Relaxed structures: Pt5Al3 with Fe on 6 of 20 Pt sites and Zn on 5 of 12 Al sites

The cell and atoms relaxed within their starting symmetry. The learned potential PET-MAD chose the sites of any additives.

The crystal (Al7Fe6Pt14Zn5), relaxed in r2SCAN:
{"group": "C2/m", "cell": {"a": 10.619, "b": 8.029, "c": 11.788, "beta": 116.49}, "sites": [["Al", "2a", 0, 0, 0], ["Al", "2b", 0, 0.5, 0], ["Al", "2d", 0, 0.5, 0.5], ["Al", "8j", 0.2203, 0.2377, 0.1371], ["Fe", "4i", 0.1112, 0, 0.7631], ["Fe", "4i", 0.1585, 0.5, 0.2434], ["Fe", "4i", 0.2456, 0.5, 0.0091], ["Pt", "4i", 0.0831, 0.5, 0.7431], ["Pt", "4i", 0.1417, 0, 0.24], ["Pt", "4i", 0.2363, 0.5, 0.4886], ["Pt", "8j", 0.0546, 0.2515, 0.8968], ["Pt", "8j", 0.1597, 0.245, 0.6212], ["Zn", "2c", 0, 0, 0.5], ["Zn", "8j", 0.0851, 0.2401, 0.3676]]}
